Relaxed surfaces of TiY3Pd4Sb4 (P-43m)

Miller indices refer to the conventional cell with roughly a = 6.5 Å. A slab's termination, or an adsorbate's site, needn't be the most stable one. Unless it was free, the lattice is the bulk crystal's, which may come from another functional.

A (100) slab (8 Pd, 8 Sb, 2 Ti and 6 Y atoms, net moment 0.4 μB), relaxed in r2SCAN with the first 12 atoms held:
24
Lattice="6.4986 0 0 0 6.4986 0 0 0 26.5618" pbc="T T F"
Ti 0 0 10.891
Sb 3.249 0 10.891
Sb 0 3.249 10.891
Y 3.249 3.249 10.891
Pd 4.962 1.536 12.43
Pd 1.536 4.962 12.43
Sb 0 0 14.132
Y 3.249 0 14.132
Y 0 3.249 14.132
Sb 3.249 3.249 14.132
Pd 1.536 1.536 15.833
Pd 4.962 4.962 15.833
Sb 0 0 7.528
Y 3.249 0 7.68
Y 0 3.249 7.68
Sb 3.249 3.249 7.668
Pd 1.505 1.505 9.4
Pd 4.993 4.993 9.4
Ti 0 0 17.202
Y 3.249 3.249 17.406
Sb 3.249 0 17.469
Sb 0 3.249 17.469
Pd 5.111 1.387 18.665
Pd 1.387 5.111 18.665

A (100) slab (8 Pd, 8 Sb, 2 Ti and 6 Y atoms, net moment 0.5 μB), relaxed in r2SCAN with the first 10 atoms held:
24
Lattice="6.4986 0 0 0 6.4986 0 0 0 28.263" pbc="T T F"
Sb 0 0 12.43
Y 3.249 0 12.43
Y 0 3.249 12.43
Sb 3.249 3.249 12.43
Pd 1.536 1.536 14.132
Pd 4.962 4.962 14.132
Ti 0 0 15.671
Sb 3.249 0 15.671
Sb 0 3.249 15.671
Y 3.249 3.249 15.671
Pd 5.139 5.139 8.231
Sb 3.149 0.074 9.124
Sb 0.074 3.149 9.124
Y 3.232 3.232 9.156
Ti 0.258 0.258 9.424
Pd 4.902 1.602 10.798
Pd 1.602 4.902 10.798
Pd 4.999 1.503 17.169
Pd 1.503 4.999 17.169
Sb 3.283 3.283 18.896
Y 6.416 3.332 18.878
Y 3.332 6.416 18.878
Sb 6.458 6.458 19.046
Pd 1.645 1.645 20.171

A (110) slab (24 Pd, 24 Sb, 6 Ti and 18 Y atoms), relaxed in r2SCAN with the first 24 atoms held:
72
Lattice="9.1905 0 0 0 12.963 0 0 0 26.913" pbc="T T F"
Pd 4.595 4.942 12.245
Pd 4.595 11.423 12.245
Sb 2.298 0 12.37
Sb 6.893 0 12.37
Y 2.298 3.241 12.37
Y 6.893 3.241 12.37
Sb 2.298 6.482 12.37
Sb 6.893 6.482 12.37
Y 2.298 9.722 12.37
Y 6.893 9.722 12.37
Pd 0 4.942 12.495
Pd 0 11.423 12.495
Ti 0 0 14.668
Y 4.595 0 14.668
Pd 2.173 1.54 14.668
Pd 7.018 1.54 14.668
Sb 0 3.241 14.668
Sb 4.595 3.241 14.668
Ti 0 6.482 14.668
Y 4.595 6.482 14.668
Pd 2.173 8.021 14.668
Pd 7.018 8.021 14.668
Sb 0 9.722 14.668
Sb 4.595 9.722 14.668
Sb 2.337 0.025 7.677
Sb 6.854 0.025 7.677
Sb 2.337 6.506 7.677
Sb 6.854 6.506 7.677
Y 2.371 3.223 7.784
Y 6.82 3.223 7.784
Y 2.371 9.705 7.784
Y 6.82 9.705 7.784
Pd 0 4.831 7.909
Pd 0 11.312 7.909
Pd 4.595 4.973 8.134
Pd 4.595 11.455 8.134
Y 0 6.451 10.024
Y 0 12.933 10.024
Ti 4.595 0.054 10.114
Pd 2.408 1.556 10.091
Pd 6.783 1.556 10.091
Sb 0 3.173 10.055
Sb 4.595 3.205 10.093
Ti 4.595 6.536 10.114
Pd 2.408 8.037 10.091
Pd 6.783 8.037 10.091
Sb 0 9.655 10.055
Sb 4.595 9.687 10.093
Pd 0 5.005 16.774
Pd 0 11.487 16.774
Y 2.283 3.226 17.035
Y 6.908 3.226 17.035
Pd 4.595 4.904 16.986
Sb 2.297 6.461 16.964
Sb 6.893 6.461 16.964
Y 2.283 9.708 17.035
Y 6.908 9.708 17.035
Pd 4.595 11.386 16.986
Sb 2.297 12.943 16.964
Sb 6.893 12.943 16.964
Ti 4.595 0.07 18.991
Ti 4.595 6.551 18.991
Pd 2.424 1.542 19.14
Pd 6.767 1.542 19.14
Pd 2.424 8.024 19.14
Pd 6.767 8.024 19.14
Y 0 6.448 19.25
Y 0 12.929 19.25
Sb 0 3.254 19.311
Sb 0 9.736 19.311
Sb 4.595 3.334 19.391
Sb 4.595 9.815 19.391

A (210) slab (16 Pd, 16 Sb, 4 Ti and 12 Y atoms, net moment 1.5 μB), relaxed in r2SCAN with the first 18 atoms held:
48
Lattice="6.4986 0 0 0 14.5008 0 0 0 26.7611" pbc="T T F"
Pd 4.962 3.57 11.777
Pd 1.536 10.741 11.935
Sb 0 1.426 12.618
Y 3.249 1.426 12.618
Ti 0 8.676 12.618
Sb 3.249 8.676 12.618
Pd 1.536 6.611 13.302
Pd 4.962 13.782 13.459
Y 0 4.323 14.07
Sb 3.249 4.323 14.07
Sb 0 11.573 14.07
Y 3.249 11.573 14.07
Pd 4.962 9.364 14.681
Pd 1.536 2.034 14.839
Sb 0 7.22 15.523
Y 3.249 7.22 15.523
Ti 0 14.47 15.523
Sb 3.249 14.47 15.523
Pd 5.202 2.139 8.012
Sb 0.152 14.392 8.133
Y 3.323 0.036 8.307
Sb 3.356 7.177 8.285
Y 0.105 7.313 8.408
Pd 1.473 4.912 9.148
Pd 4.852 12.33 9.083
Sb 3.238 2.912 9.635
Y 3.165 10.014 9.625
Sb 6.472 10.13 9.664
Ti 0.098 2.818 9.882
Pd 1.614 0.771 10.449
Pd 5.008 8.006 10.659
Y 3.231 5.772 11.118
Y 6.48 13.028 11.134
Sb 6.475 5.765 11.179
Sb 3.208 12.986 11.157
Pd 4.908 5.031 16.237
Pd 1.54 12.411 16.152
Y 3.246 2.883 17.028
Sb 3.18 10.117 16.977
Sb 6.473 2.824 17.088
Y 6.387 10.215 17.066
Pd 4.983 0.567 17.429
Pd 1.572 7.837 17.593
Ti 0.007 5.747 18.075
Y 3.354 12.911 18.3
Sb 3.495 5.938 18.545
Sb 0.1 13.062 18.467
Pd 1.575 4.084 18.899

A (111) slab (24 Pd, 24 Sb, 6 Ti and 18 Y atoms), relaxed in r2SCAN with the first 24 atoms held:
72
Lattice="9.1905 0 0 0 15.8904 0 0 0 24.6717" pbc="T T F"
Y 2.298 1.315 11.399
Y 6.893 1.315 11.399
Ti 0 5.287 11.399
Y 4.595 5.287 11.399
Y 2.298 9.26 11.399
Y 6.893 9.26 11.399
Y 0 13.233 11.399
Ti 4.595 13.233 11.399
Pd 0 2.775 12.281
Pd 2.173 6.543 12.289
Pd 7.018 6.543 12.289
Pd 4.595 10.72 12.281
Pd 2.423 14.489 12.289
Pd 6.768 14.489 12.289
Pd 4.595 2.63 12.485
Pd 0 10.576 12.485
Sb 2.298 3.959 13.273
Sb 6.893 3.959 13.273
Sb 0 7.931 13.273
Sb 4.595 7.931 13.273
Sb 2.298 11.904 13.273
Sb 6.893 11.904 13.273
Sb 0 15.876 13.273
Sb 4.595 15.876 13.273
Y 2.281 3.971 7.651
Y 6.909 3.971 7.651
Y 0 7.916 7.652
Y 2.314 11.916 7.651
Y 6.877 11.916 7.651
Y 4.595 15.861 7.652
Ti 4.595 7.936 8.162
Ti 0 15.881 8.162
Pd 2.23 1.274 8.516
Pd 6.96 1.274 8.516
Pd 4.595 5.363 8.518
Pd 2.365 9.219 8.516
Pd 6.826 9.219 8.516
Pd 0 13.308 8.518
Pd 0 5.287 8.763
Pd 4.595 13.232 8.763
Sb 4.595 2.638 9.501
Sb 0 2.651 9.523
Sb 2.285 6.602 9.525
Sb 6.906 6.602 9.525
Sb 0 10.584 9.501
Sb 4.595 10.597 9.523
Sb 2.31 14.547 9.525
Sb 6.88 14.547 9.525
Ti 4.595 2.637 15.214
Y 0 2.657 15.168
Y 2.277 6.596 15.171
Y 6.913 6.596 15.171
Ti 0 10.582 15.214
Y 4.595 10.602 15.168
Y 2.318 14.541 15.171
Y 6.872 14.541 15.171
Pd 4.595 0.144 16.005
Pd 2.431 3.882 16.004
Pd 6.76 3.882 16.004
Pd 0 8.089 16.005
Pd 2.165 11.827 16.004
Pd 7.026 11.827 16.004
Pd 4.595 7.928 16.09
Pd 0 15.873 16.09
Sb 2.342 1.337 16.798
Sb 6.848 1.337 16.798
Sb 4.595 5.23 16.803
Sb 0 5.283 16.847
Sb 2.253 9.282 16.798
Sb 6.938 9.282 16.798
Sb 0 13.175 16.803
Sb 4.595 13.228 16.847
